Relaxed structures from a DFT study of the reaction O-SiI3* + H → O-SiI2* + HI (ligand's removal by a hydrogen atom; following O-H* + SiI4 → O-SiI3* + HI; the grafted Si is bonded to one O of the surface) on α-cristobalite SiO2(101) with 4.9 single silanols per nm²

They can include metastable forms, forms that only their symmetry keeps from distorting, and reference structures, such as a clean host or a free molecule. Many lattices were held, and may come from another functional. Learned potentials proposed many of the starting structures, and made any amorphous part.

A slab (15 H, 3 I, 64 O and 33 Si atoms), relaxed in r2SCAN+rVV10 with the first 40 atoms held:
115
Lattice="12.8567 0 0 -2.0524 12.6918 0 0 0 22.5" pbc="T T F"
H 7.08 2.814 6
H 3.353 5.987 6
H -0.375 9.16 6
H 8.755 12.333 6
H 1.73 0.184 6.474
H 10.859 3.357 6.474
H 7.132 6.53 6.474
H 3.405 9.703 6.474
O 5.86 1.102 7.332
O 2.133 4.275 7.332
O 11.262 7.448 7.332
O 7.535 10.621 7.332
Si 6.589 2.542 7.355
Si 2.862 5.715 7.355
Si -0.866 8.888 7.355
Si 8.264 12.061 7.355
Si 2.254 0.295 7.843
O 9.267 0.518 7.774
Si 11.383 3.467 7.843
O 5.539 3.691 7.774
Si 7.656 6.64 7.843
O 1.812 6.864 7.774
Si 3.929 9.813 7.843
O 10.941 10.037 7.774
O 0 2.816 7.898
O 9.129 5.989 7.898
O 5.402 9.162 7.898
O 1.675 12.335 7.898
Si 5.232 0.017 8.345
O 2.383 1.84 8.29
Si 1.505 3.19 8.345
O 11.512 5.013 8.29
Si 10.634 6.363 8.345
O 7.785 8.186 8.29
Si 6.907 9.536 8.345
O 4.058 11.358 8.29
O 7.806 2.577 8.414
O 4.078 5.75 8.414
O 0.351 8.923 8.414
O 9.481 12.096 8.414
Si 9.108 1.72 8.853
O 10.409 2.677 8.865
Si 5.379 4.893 8.854
O 6.682 5.848 8.865
Si 1.65 8.064 8.853
O 2.951 9.023 8.866
Si 10.777 11.238 8.85
O -0.772 12.188 8.868
O 5.235 0.625 9.847
O 1.526 3.838 9.818
O 10.669 7.013 9.819
O 6.937 10.18 9.82
O 1.462 7.48 10.349
O 10.544 10.665 10.342
O 8.929 1.154 10.355
O 5.194 4.326 10.357
O 0.11 2.14 11.235
O 9.212 5.335 11.208
O 5.441 8.53 11.21
Si 4.603 0.416 11.319
Si 0.861 3.577 11.258
Si 9.989 6.756 11.253
Si 6.248 9.937 11.253
O 1.711 11.716 11.326
O -0.181 4.766 11.592
O 8.959 7.952 11.583
O 5.245 11.156 11.579
O 3.617 1.648 11.664
Si 9.407 1.368 11.89
Si 5.68 4.557 11.887
Si 1.925 7.681 11.888
Si 11.027 10.848 11.874
O 10.881 0.759 12.136
O 7.148 3.941 12.137
O 3.403 7.091 12.145
O -0.364 10.193 12.058
O 5.799 6.128 12.247
O 9.527 2.935 12.269
O 2.024 9.253 12.263
O -1.671 12.406 12.272
O 5.767 0.394 12.439
Si 12.433 1.112 12.38
O 2.029 3.631 12.372
Si 8.697 4.314 12.366
O 11.143 6.771 12.388
Si 4.947 7.494 12.363
O 7.4 9.928 12.388
Si 1.161 10.607 12.359
Si -0.401 5.892 12.74
Si 8.718 9.062 12.741
O 8.351 0.596 12.832
Si 3.356 2.801 12.776
O 0.876 6.881 12.826
O 9.982 10.068 12.831
Si 5.063 12.244 12.775
O 4.63 3.796 12.854
O -0.188 1.807 13.836
O 8.926 5.031 13.815
O 5.168 8.197 13.818
O 1.325 11.24 13.852
H 6.08 8.203 14.148
H 0.71 1.743 14.196
O 2.956 2.175 14.22
H 9.831 4.982 14.16
O -0.752 5.169 14.157
O 8.377 8.321 14.15
H 4.856 10.538 14.211
O 4.932 11.5 14.203
H -0.388 4.288 14.307
H 8.694 7.415 14.261
H 3.593 1.664 14.738
Si 1.162 10.967 15.435
I 2.055 8.783 16.004
I -1.195 11.124 16.009
I 4.476 0.002 16.621

A slab (15 H, 3 I, 64 O and 33 Si atoms), relaxed in r2SCAN+rVV10 with the first 40 atoms held:
115
Lattice="12.8567 0 0 -2.0524 12.6918 0 0 0 22.5" pbc="T T F"
H 7.08 2.814 6
H 3.353 5.987 6
H -0.375 9.16 6
H 8.755 12.333 6
H 1.73 0.184 6.474
H 10.859 3.357 6.474
H 7.132 6.53 6.474
H 3.405 9.703 6.474
O 5.86 1.102 7.332
O 2.133 4.275 7.332
O 11.262 7.448 7.332
O 7.535 10.621 7.332
Si 6.589 2.542 7.355
Si 2.862 5.715 7.355
Si -0.866 8.888 7.355
Si 8.264 12.061 7.355
Si 2.254 0.295 7.843
O 9.267 0.518 7.774
Si 11.383 3.467 7.843
O 5.539 3.691 7.774
Si 7.656 6.64 7.843
O 1.812 6.864 7.774
Si 3.929 9.813 7.843
O 10.941 10.037 7.774
O 0 2.816 7.898
O 9.129 5.989 7.898
O 5.402 9.162 7.898
O 1.675 12.335 7.898
Si 5.232 0.017 8.345
O 2.383 1.84 8.29
Si 1.505 3.19 8.345
O 11.512 5.013 8.29
Si 10.634 6.363 8.345
O 7.785 8.186 8.29
Si 6.907 9.536 8.345
O 4.058 11.358 8.29
O 7.806 2.577 8.414
O 4.078 5.75 8.414
O 0.351 8.923 8.414
O 9.481 12.096 8.414
Si 9.109 1.722 8.849
O 10.41 2.679 8.865
Si 5.378 4.891 8.852
O 6.68 5.849 8.865
Si 1.65 8.065 8.855
O 2.953 9.021 8.866
Si 10.777 11.237 8.852
O -0.773 12.19 8.867
O 5.23 0.639 9.835
O 1.535 3.839 9.82
O 10.668 7.019 9.816
O 6.92 10.166 9.83
O 5.198 4.298 10.344
O 10.55 10.664 10.344
O 8.943 1.156 10.353
O 1.454 7.495 10.355
O 0.117 2.154 11.24
O 9.185 5.373 11.212
Si 4.578 0.424 11.294
Si 0.87 3.588 11.262
Si 9.986 6.78 11.253
O 5.447 8.557 11.3
Si 6.263 9.953 11.286
O 1.727 11.708 11.317
O 3.583 1.649 11.635
O -0.171 4.779 11.59
O 8.976 7.992 11.585
O 5.274 11.195 11.596
Si 9.442 1.404 11.875
Si 5.685 4.539 11.872
Si 1.931 7.684 11.894
Si 11.06 10.852 11.87
O -0.332 10.202 12.041
O 10.899 0.774 12.146
O 7.155 3.922 12.131
O 3.402 7.065 12.121
O 9.562 2.972 12.234
O 5.805 6.111 12.203
O 2.041 9.246 12.301
O -1.647 12.415 12.256
O 5.767 0.458 12.394
Si 12.456 1.116 12.381
O 2.028 3.636 12.39
Si 8.696 4.33 12.358
O 11.143 6.778 12.385
Si 4.941 7.464 12.396
O 7.432 9.972 12.402
Si 1.191 10.616 12.391
Si -0.4 5.903 12.738
Si 5.068 12.335 12.716
O 8.371 0.654 12.829
Si 3.355 2.791 12.765
O 4.636 3.776 12.841
O 0.878 6.89 12.836
Si 8.745 9.095 12.754
O 10.019 10.089 12.847
O -0.157 1.793 13.844
O 8.922 5.023 13.819
O 5.106 8.047 13.897
O 1.349 11.302 13.855
H 0.752 1.748 14.178
O 2.987 2.129 14.205
H 9.83 4.981 14.157
O -0.764 5.178 14.152
H 6.004 8.207 14.216
O 8.415 8.349 14.161
O 4.882 11.595 14.152
H -0.375 4.311 14.32
H 8.704 7.432 14.256
H 3.606 1.499 14.593
H 1.685 10.766 14.583
Si 4.941 11.866 15.735
I 6.172 1.437 16.181
I 7.226 11.612 16.501
I 3.478 10.225 16.792

A slab (15 H, 3 I, 64 O and 33 Si atoms), relaxed in r2SCAN+rVV10 with the first 40 atoms held:
115
Lattice="12.8567 0 0 -2.0524 12.6918 0 0 0 22.5" pbc="T T F"
H 7.08 2.814 6
H 3.353 5.987 6
H -0.375 9.16 6
H 8.755 12.333 6
H 1.73 0.184 6.474
H 10.859 3.357 6.474
H 7.132 6.53 6.474
H 3.405 9.703 6.474
O 5.86 1.102 7.332
O 2.133 4.275 7.332
O 11.262 7.448 7.332
O 7.535 10.621 7.332
Si 6.589 2.542 7.355
Si 2.862 5.715 7.355
Si -0.866 8.888 7.355
Si 8.264 12.061 7.355
Si 2.254 0.295 7.843
O 9.267 0.518 7.774
Si 11.383 3.467 7.843
O 5.539 3.691 7.774
Si 7.656 6.64 7.843
O 1.812 6.864 7.774
Si 3.929 9.813 7.843
O 10.941 10.037 7.774
O 0 2.816 7.898
O 9.129 5.989 7.898
O 5.402 9.162 7.898
O 1.675 12.335 7.898
Si 5.232 0.017 8.345
O 2.383 1.84 8.29
Si 1.505 3.19 8.345
O 11.512 5.013 8.29
Si 10.634 6.363 8.345
O 7.785 8.186 8.29
Si 6.907 9.536 8.345
O 4.058 11.358 8.29
O 7.806 2.577 8.414
O 4.078 5.75 8.414
O 0.351 8.923 8.414
O 9.481 12.096 8.414
Si 1.645 8.063 8.846
Si 10.779 11.24 8.846
Si 9.108 1.72 8.853
O 10.409 2.677 8.865
Si 5.378 4.894 8.857
O 6.683 5.847 8.865
O 2.952 9.016 8.87
O -0.771 12.191 8.866
O 5.244 0.619 9.849
O 1.544 3.842 9.816
O 10.661 7.008 9.823
O 6.958 10.149 9.835
O 1.4 7.468 10.328
O 10.563 10.666 10.337
O 8.931 1.152 10.354
O 5.185 4.351 10.369
O 0.135 2.118 11.201
O 9.229 5.318 11.222
O 5.492 8.487 11.243
Si 4.638 0.381 11.327
Si 0.881 3.553 11.251
Si 10.003 6.741 11.268
Si 6.302 9.894 11.284
O 1.78 11.661 11.326
O -0.172 4.726 11.596
O 8.98 7.934 11.626
O 5.296 11.115 11.601
O 3.628 1.588 11.691
Si 9.426 1.354 11.885
Si 5.676 4.547 11.903
Si 1.91 7.623 11.851
Si 11.066 10.853 11.861
O 3.386 6.994 12.006
O -0.327 10.185 12.034
O 10.907 0.749 12.107
O 7.149 3.931 12.115
O 9.53 2.918 12.278
O 5.771 6.105 12.336
Si 4.895 7.463 12.344
O 2.044 9.184 12.262
Si 1.205 10.555 12.346
O -1.623 12.41 12.261
O 5.81 0.371 12.438
Si 12.457 1.102 12.354
O 2.045 3.588 12.369
Si 8.696 4.297 12.37
O 11.173 6.742 12.385
O 7.438 9.873 12.43
Si -0.39 5.847 12.747
O 8.392 0.563 12.834
Si 3.367 2.757 12.785
O 0.898 6.828 12.828
Si 8.791 9.051 12.792
O 10.02 10.101 12.823
Si 5.1 12.214 12.78
O 4.642 3.748 12.859
O -0.176 1.814 13.806
O 8.878 5.003 13.828
O 4.992 8.261 13.764
O 1.376 11.171 13.848
H 0.716 1.744 14.178
O 2.965 2.146 14.236
H 9.781 5.032 14.177
O -0.728 5.121 14.163
H 5.144 10.533 14.232
O 4.918 11.472 14.205
H -0.433 4.207 14.267
H 8.45 7.437 14.295
O 8.698 8.367 14.252
H 4.354 8.048 14.455
H 3.601 1.628 14.747
Si 1.192 10.91 15.425
I 2.013 8.676 16.014
I -1.16 11.062 15.991
I 2.475 12.603 16.624

A slab (15 H, 3 I, 64 O and 33 Si atoms), relaxed in r2SCAN+rVV10 with the first 40 atoms held:
115
Lattice="12.8567 0 0 -2.0524 12.6918 0 0 0 22.5" pbc="T T F"
H 7.08 2.814 6
H 3.353 5.987 6
H -0.375 9.16 6
H 8.755 12.333 6
H 1.73 0.184 6.474
H 10.859 3.357 6.474
H 7.132 6.53 6.474
H 3.405 9.703 6.474
O 5.86 1.102 7.332
O 2.133 4.275 7.332
O 11.262 7.448 7.332
O 7.535 10.621 7.332
Si 6.589 2.542 7.355
Si 2.862 5.715 7.355
Si -0.866 8.888 7.355
Si 8.264 12.061 7.355
Si 2.254 0.294 7.843
O 9.266 0.518 7.774
Si 11.383 3.467 7.843
O 5.539 3.691 7.774
Si 7.656 6.64 7.843
O 1.812 6.864 7.774
Si 3.929 9.813 7.843
O 10.942 10.037 7.774
O 0 2.816 7.898
O 9.129 5.989 7.898
O 5.402 9.162 7.898
O 1.675 12.335 7.898
Si 5.232 0.017 8.345
O 2.383 1.84 8.29
Si 1.505 3.19 8.345
O 11.512 5.013 8.29
Si 10.634 6.363 8.345
O 7.785 8.186 8.29
Si 6.907 9.536 8.345
O 4.058 11.358 8.29
O 7.806 2.577 8.414
O 4.078 5.75 8.414
O 0.351 8.923 8.414
O 9.48 12.096 8.414
Si 10.776 11.238 8.85
Si 9.108 1.72 8.853
O 10.409 2.676 8.865
Si 5.379 4.893 8.854
O 6.681 5.849 8.865
Si 1.651 8.065 8.853
O 2.952 9.023 8.867
O -0.772 12.188 8.868
O 5.236 0.624 9.847
O 1.526 3.837 9.82
O 10.666 7.013 9.82
O 6.938 10.183 9.819
O 10.541 10.663 10.34
O 8.924 1.148 10.351
O 5.197 4.328 10.359
O 1.462 7.484 10.351
O 0.11 2.14 11.239
O 9.217 5.333 11.217
O 5.451 8.526 11.208
Si 4.606 0.414 11.32
Si 0.863 3.574 11.262
Si 9.991 6.755 11.257
Si 6.251 9.937 11.251
O 1.717 11.712 11.328
O -0.177 4.764 11.599
O 8.96 7.95 11.592
O 5.243 11.151 11.577
O 3.619 1.645 11.665
Si 9.408 1.359 11.884
Si 5.684 4.556 11.889
Si 1.93 7.682 11.889
Si 11.03 10.845 11.871
O -0.361 10.188 12.048
O 10.882 0.746 12.121
O 7.152 3.938 12.139
O 3.409 7.092 12.141
O 9.53 2.926 12.26
O 5.803 6.126 12.253
O 2.026 9.252 12.271
O -1.665 12.403 12.267
O 5.771 0.395 12.439
Si 12.431 1.105 12.376
O 2.031 3.625 12.376
Si 8.703 4.306 12.369
O 11.15 6.775 12.387
Si 4.954 7.494 12.362
O 7.404 9.934 12.384
Si 1.161 10.605 12.36
Si -0.396 5.894 12.742
Si 8.718 9.067 12.743
O 8.356 0.587 12.83
Si 3.36 2.797 12.779
O 0.885 6.879 12.827
O 9.987 10.067 12.831
Si 5.064 12.239 12.773
O 4.633 3.793 12.853
O -0.203 1.793 13.837
O 8.938 5.008 13.823
O 5.172 8.202 13.816
O 1.309 11.242 13.854
H 0.683 1.707 14.216
O 2.969 2.171 14.224
H 9.846 4.965 14.159
O -0.755 5.181 14.162
H 6.081 8.201 14.151
O 8.367 8.338 14.156
H 4.872 10.529 14.205
O 4.927 11.493 14.199
H -0.365 4.315 14.336
H 8.712 7.447 14.295
H 3.614 1.666 14.739
Si 1.129 10.985 15.436
I 1.948 8.776 16.02
I -1.224 11.223 16.005
I 2.434 12.681 16.619

A slab (15 H, 3 I, 64 O and 33 Si atoms), relaxed in r2SCAN+rVV10 with the first 40 atoms held:
115
Lattice="12.8567 0 0 -2.0524 12.6918 0 0 0 25" pbc="T T F"
H 7.08 2.814 6
H 3.353 5.987 6
H -0.375 9.16 6
H 8.755 12.333 6
H 1.73 0.184 6.474
H 10.859 3.357 6.474
H 7.132 6.53 6.474
H 3.405 9.703 6.474
O 5.86 1.102 7.332
O 2.133 4.275 7.332
O 11.262 7.448 7.332
O 7.535 10.621 7.332
Si 6.589 2.542 7.355
Si 2.862 5.715 7.355
Si -0.866 8.888 7.355
Si 8.264 12.061 7.355
Si 2.254 0.295 7.843
O 9.267 0.518 7.774
Si 11.383 3.467 7.843
O 5.539 3.691 7.774
Si 7.656 6.64 7.843
O 1.812 6.864 7.774
Si 3.929 9.813 7.843
O 10.941 10.037 7.774
O 0 2.816 7.898
O 9.129 5.989 7.898
O 5.402 9.162 7.898
O 1.675 12.335 7.898
Si 5.232 0.017 8.345
O 2.383 1.84 8.29
Si 1.505 3.19 8.345
O 11.512 5.013 8.29
Si 10.634 6.363 8.345
O 7.785 8.186 8.29
Si 6.907 9.536 8.345
O 4.058 11.358 8.29
O 7.806 2.577 8.414
O 4.078 5.75 8.414
O 0.351 8.923 8.414
O 9.481 12.096 8.414
Si 10.777 11.238 8.85
Si 9.108 1.72 8.853
O 10.409 2.677 8.865
Si 5.379 4.893 8.854
O 6.682 5.848 8.865
Si 1.651 8.064 8.852
O 2.951 9.023 8.866
O -0.772 12.189 8.868
O 5.234 0.624 9.847
O 1.524 3.838 9.818
O 10.665 7.012 9.82
O 6.936 10.181 9.82
O 1.461 7.479 10.348
O 10.545 10.662 10.34
O 8.927 1.154 10.354
O 5.193 4.327 10.357
O 0.109 2.139 11.235
O 9.211 5.331 11.21
O 5.443 8.526 11.209
Si 4.602 0.414 11.319
Si 0.859 3.575 11.259
Si 9.986 6.753 11.254
Si 6.247 9.935 11.253
O 1.71 11.714 11.326
O -0.184 4.764 11.595
O 8.956 7.949 11.586
O 5.241 11.151 11.58
O 3.616 1.646 11.665
Si 9.406 1.366 11.889
Si 5.678 4.556 11.887
Si 1.925 7.679 11.887
Si 11.027 10.846 11.873
O 10.88 0.756 12.132
O 7.146 3.937 12.136
O 3.403 7.088 12.142
O -0.364 10.191 12.06
O 9.525 2.932 12.271
O 5.799 6.126 12.25
O 2.024 9.251 12.262
O -1.671 12.404 12.27
O 5.766 0.391 12.439
Si 12.431 1.109 12.378
O 2.026 3.628 12.373
Si 8.695 4.311 12.368
O 11.141 6.77 12.389
Si 4.947 7.492 12.362
O 7.399 9.927 12.387
Si 1.162 10.605 12.36
Si -0.402 5.892 12.74
Si 8.716 9.062 12.741
O 8.351 0.592 12.83
Si 3.355 2.8 12.777
O 0.876 6.88 12.824
O 9.982 10.066 12.828
Si 5.062 12.241 12.774
O 4.627 3.795 12.854
O -0.192 1.801 13.835
O 8.923 5.026 13.817
O 5.164 8.198 13.816
O 1.329 11.238 13.853
H 6.074 8.206 14.148
H 0.704 1.732 14.199
O 2.956 2.173 14.22
H 9.827 4.976 14.164
O -0.753 5.173 14.16
O 8.375 8.326 14.153
H 4.843 10.537 14.211
O 4.933 11.499 14.203
H -0.381 4.296 14.316
H 8.699 7.424 14.273
H 3.594 1.662 14.737
Si 1.17 10.965 15.436
I 2.067 8.782 16.001
I -1.186 11.121 16.015
I 4.484 0.002 16.621

A slab (16 H, 3 I, 64 O and 33 Si atoms, net moment 1 μB), relaxed in r2SCAN+rVV10 with the first 40 atoms held:
116
Lattice="12.8567 0 0 -2.0524 12.6918 0 0 0 25" pbc="T T F"
H 7.08 2.814 6
H 3.353 5.987 6
H -0.375 9.16 6
H 8.755 12.333 6
H 1.73 0.184 6.474
H 10.859 3.357 6.474
H 7.132 6.53 6.474
H 3.405 9.703 6.474
O 5.86 1.102 7.332
O 2.133 4.275 7.332
O 11.262 7.448 7.332
O 7.535 10.621 7.332
Si 6.589 2.542 7.355
Si 2.862 5.715 7.355
Si -0.866 8.888 7.355
Si 8.264 12.061 7.355
Si 2.254 0.294 7.843
O 9.266 0.518 7.774
Si 11.383 3.467 7.843
O 5.539 3.691 7.774
Si 7.656 6.64 7.843
O 1.812 6.864 7.774
Si 3.929 9.813 7.843
O 10.942 10.037 7.774
O 0 2.816 7.898
O 9.129 5.989 7.898
O 5.402 9.162 7.898
O 1.675 12.335 7.898
Si 5.232 0.017 8.345
O 2.383 1.84 8.29
Si 1.505 3.19 8.345
O 11.512 5.013 8.29
Si 10.634 6.363 8.345
O 7.785 8.186 8.29
Si 6.907 9.536 8.345
O 4.058 11.358 8.29
O 7.806 2.577 8.414
O 4.078 5.75 8.414
O 0.351 8.923 8.414
O 9.48 12.096 8.414
Si 9.104 1.72 8.848
Si 10.774 11.238 8.85
O 10.41 2.673 8.866
Si 5.381 4.894 8.85
O 6.682 5.851 8.865
Si 1.651 8.065 8.856
O 2.953 9.022 8.867
O -0.773 12.187 8.869
O 5.252 0.645 9.834
O 1.545 3.798 9.841
O 10.676 7.003 9.824
O 6.926 10.185 9.822
O 8.886 1.144 10.338
O 5.21 4.32 10.35
O 10.524 10.665 10.339
O 1.467 7.494 10.358
O 9.273 5.282 11.222
O 5.504 8.481 11.212
O 1.762 11.67 11.246
Si 4.616 0.392 11.294
O 0.105 2.119 11.266
Si 0.901 3.53 11.294
Si 10.025 6.716 11.267
Si 6.278 9.903 11.268
O -0.117 4.741 11.627
O 8.979 7.894 11.616
O 3.61 1.599 11.663
O 5.242 11.079 11.653
Si 9.415 1.317 11.857
Si 5.716 4.529 11.874
Si 1.953 7.68 11.895
Si 11.045 10.817 11.861
O 10.882 0.665 12.01
O -0.336 10.17 11.974
O 7.186 3.908 12.109
O 3.433 7.082 12.121
O 9.561 2.873 12.271
O 5.828 6.091 12.266
O 2.048 9.247 12.297
Si 1.178 10.601 12.306
O -1.663 12.366 12.302
O 5.784 0.376 12.408
Si 12.408 1.057 12.362
O 2.053 3.537 12.429
Si 8.737 4.257 12.365
O 11.188 6.742 12.391
Si 4.98 7.461 12.365
O 7.451 9.908 12.379
O 8.379 0.542 12.82
Si 3.412 2.741 12.802
O 4.671 3.758 12.831
Si -0.352 5.875 12.76
O 0.919 6.874 12.843
Si 8.753 9.028 12.752
O 10.037 10.01 12.836
Si 5.065 12.227 12.784
O 12.561 1.761 13.821
O 8.952 4.954 13.827
O 5.181 8.165 13.821
O 1.271 11.311 13.76
H 9.857 4.91 14.171
O -0.709 5.166 14.182
H 6.091 8.187 14.154
O 8.391 8.317 14.172
O 3.21 2.096 14.275
H 8.734 7.426 14.315
H 4.776 10.633 14.345
O 4.884 11.588 14.265
H -0.296 4.313 14.363
H 0.176 1.259 14.5
H 4.013 1.985 14.805
Si 1.356 11.541 15.351
I 6.53 1.818 15.86
H 6.396 3.397 16.185
I -0.95 11.902 16.198
I 2.381 9.554 16.381

A slab (15 H, 2 I, 64 O and 33 Si atoms, net moment 1 μB), relaxed in r2SCAN+rVV10 with the first 40 atoms held:
114
Lattice="12.8567 0 0 -2.0524 12.6918 0 0 0 25" pbc="T T F"
H 7.08 2.814 6
H 3.353 5.987 6
H -0.375 9.16 6
H 8.755 12.333 6
H 1.73 0.184 6.474
H 10.859 3.357 6.474
H 7.132 6.53 6.474
H 3.405 9.703 6.474
O 5.86 1.102 7.332
O 2.133 4.275 7.332
O 11.262 7.448 7.332
O 7.535 10.621 7.332
Si 6.589 2.542 7.355
Si 2.862 5.715 7.355
Si -0.866 8.888 7.355
Si 8.264 12.061 7.355
Si 2.254 0.295 7.843
O 9.267 0.518 7.774
Si 11.383 3.467 7.843
O 5.539 3.691 7.774
Si 7.656 6.64 7.843
O 1.812 6.864 7.774
Si 3.929 9.813 7.843
O 10.941 10.037 7.774
O 0 2.816 7.898
O 9.129 5.989 7.898
O 5.402 9.162 7.898
O 1.675 12.335 7.898
Si 5.232 0.017 8.345
O 2.383 1.84 8.29
Si 1.505 3.19 8.345
O 11.512 5.013 8.29
Si 10.634 6.363 8.345
O 7.785 8.186 8.29
Si 6.907 9.536 8.345
O 4.058 11.358 8.29
O 7.806 2.577 8.414
O 4.078 5.75 8.414
O 0.351 8.923 8.414
O 9.481 12.096 8.414
Si 9.103 1.715 8.863
O 10.406 2.671 8.869
Si 5.379 4.894 8.857
O 6.683 5.847 8.865
Si 1.652 8.065 8.85
O 2.953 9.024 8.865
Si 10.785 11.237 8.857
O -0.776 12.2 8.863
O 5.207 0.685 9.816
O 1.495 3.841 9.816
O 10.634 6.987 9.833
O 6.966 10.218 9.799
O 1.465 7.485 10.344
O 8.896 1.136 10.367
O 5.186 4.355 10.37
O 10.645 10.644 10.358
O 5.495 8.495 11.104
Si 0.793 3.633 11.249
Si 6.265 9.917 11.207
O 1.633 11.78 11.239
Si 4.515 0.48 11.256
O -0.013 2.226 11.252
O 9.208 5.321 11.295
Si 9.968 6.755 11.281
O 5.189 11.085 11.525
O 3.564 1.718 11.638
O -0.201 4.867 11.563
O 8.941 7.966 11.598
Si 9.34 1.313 11.921
Si 5.636 4.582 11.914
Si 1.929 7.743 11.876
Si 11.063 10.899 11.908
O 3.414 7.167 12.136
O 10.823 0.746 12.181
O 7.095 3.959 12.181
O 2.042 9.326 12.18
O -1.705 12.477 12.219
O 5.72 0.413 12.342
O 9.406 2.87 12.329
O 5.778 6.15 12.293
Si 4.967 7.538 12.312
O -0.327 10.327 12.281
Si 12.371 1.157 12.389
O 1.955 3.676 12.366
Si 8.649 4.293 12.433
O 11.128 6.833 12.407
O 7.395 9.966 12.357
Si 1.236 10.705 12.391
Si -0.399 5.971 12.74
Si 8.718 9.106 12.732
Si 4.947 12.203 12.656
O 8.301 0.438 12.84
Si 3.281 2.849 12.779
O 0.878 6.964 12.823
O 9.984 10.108 12.821
O 4.553 3.845 12.857
O 5.251 8.389 13.685
O 1.705 11.375 13.799
O -0.228 1.81 13.854
O 8.893 4.974 13.89
H 4.753 10.289 13.951
O 4.465 11.237 13.991
H 6.129 8.281 14.086
H 0.686 1.787 14.179
O 2.857 2.196 14.196
H 9.796 4.923 14.234
O -0.739 5.246 14.154
O 8.329 8.417 14.154
H -0.241 4.46 14.405
H 8.758 7.589 14.399
H 3.565 1.857 14.778
Si 2.792 11.373 15.038
I 5.692 1.179 15.774
I 2.784 8.964 15.922

A slab (15 H, 2 I, 64 O and 33 Si atoms, net moment 1 μB), relaxed in r2SCAN+rVV10 with the first 40 atoms held:
114
Lattice="12.8567 0 0 -2.0524 12.6918 0 0 0 25" pbc="T T F"
H 7.08 2.814 6
H 3.353 5.987 6
H -0.375 9.16 6
H 8.755 12.333 6
H 1.73 0.184 6.474
H 10.859 3.357 6.474
H 7.132 6.53 6.474
H 3.405 9.703 6.474
O 5.86 1.102 7.332
O 2.133 4.275 7.332
O 11.262 7.448 7.332
O 7.535 10.621 7.332
Si 6.589 2.542 7.355
Si 2.862 5.715 7.355
Si -0.866 8.888 7.355
Si 8.264 12.061 7.355
Si 2.254 0.295 7.843
O 9.267 0.518 7.774
Si 11.383 3.467 7.843
O 5.539 3.691 7.774
Si 7.656 6.64 7.843
O 1.812 6.864 7.774
Si 3.929 9.813 7.843
O 10.941 10.037 7.774
O 0 2.816 7.898
O 9.129 5.989 7.898
O 5.402 9.162 7.898
O 1.675 12.335 7.898
Si 5.232 0.017 8.345
O 2.383 1.84 8.29
Si 1.505 3.19 8.345
O 11.512 5.013 8.29
Si 10.634 6.363 8.345
O 7.785 8.186 8.29
Si 6.907 9.536 8.345
O 4.058 11.358 8.29
O 7.806 2.577 8.414
O 4.078 5.75 8.414
O 0.351 8.923 8.414
O 9.481 12.096 8.414
Si 1.645 8.065 8.846
Si 9.103 1.716 8.864
O 10.407 2.67 8.868
Si 5.377 4.895 8.86
O 6.684 5.845 8.865
O 2.954 9.016 8.868
Si 10.787 11.238 8.857
O -0.775 12.203 8.861
O 5.213 0.679 9.818
O 1.513 3.848 9.81
O 10.634 6.987 9.832
O 6.992 10.184 9.816
O 1.395 7.484 10.33
O 8.897 1.144 10.372
O 5.175 4.371 10.378
O 10.668 10.655 10.359
O 5.536 8.457 11.137
O 0.016 2.197 11.21
Si 0.813 3.608 11.237
Si 6.323 9.87 11.239
O 1.701 11.714 11.24
Si 4.545 0.436 11.262
O 9.231 5.3 11.287
Si 9.984 6.74 11.287
O 5.245 11.046 11.541
O -0.197 4.822 11.562
O 8.956 7.941 11.627
O 3.571 1.649 11.665
Si 9.356 1.313 11.923
Si 5.628 4.571 11.925
Si 1.902 7.685 11.85
Si -1.763 10.906 11.908
O 3.385 7.061 11.994
O 10.845 0.751 12.159
O 7.097 3.958 12.157
O 2.053 9.254 12.213
O -1.671 12.483 12.236
O 5.762 0.38 12.334
Si 4.904 7.505 12.286
O -0.296 10.326 12.277
Si 12.393 1.157 12.37
O 9.406 2.866 12.353
O 1.975 3.636 12.351
Si 8.647 4.292 12.427
O 5.737 6.129 12.364
O 11.155 6.801 12.4
O 7.428 9.895 12.407
Si 1.275 10.655 12.398
Si -0.396 5.915 12.747
Si 4.991 12.176 12.652
O 8.334 0.422 12.848
Si 3.288 2.802 12.782
O 0.888 6.902 12.832
Si 8.788 9.075 12.785
O 10.008 10.134 12.811
O 4.569 3.785 12.86
O 5.044 8.432 13.632
O -0.216 1.858 13.819
O 1.769 11.321 13.805
O 8.842 4.994 13.881
H 4.773 10.233 13.874
O 4.503 11.19 13.985
H 0.688 1.804 14.169
O 2.849 2.17 14.206
H 9.743 5.022 14.233
O -0.731 5.169 14.15
O 8.675 8.412 14.249
H -0.371 4.285 14.295
H 8.447 7.479 14.314
H 4.532 8.176 14.426
H 3.549 1.824 14.792
Si 2.885 11.343 15.013
I 5.705 1.124 15.741
I 2.79 8.882 16.009
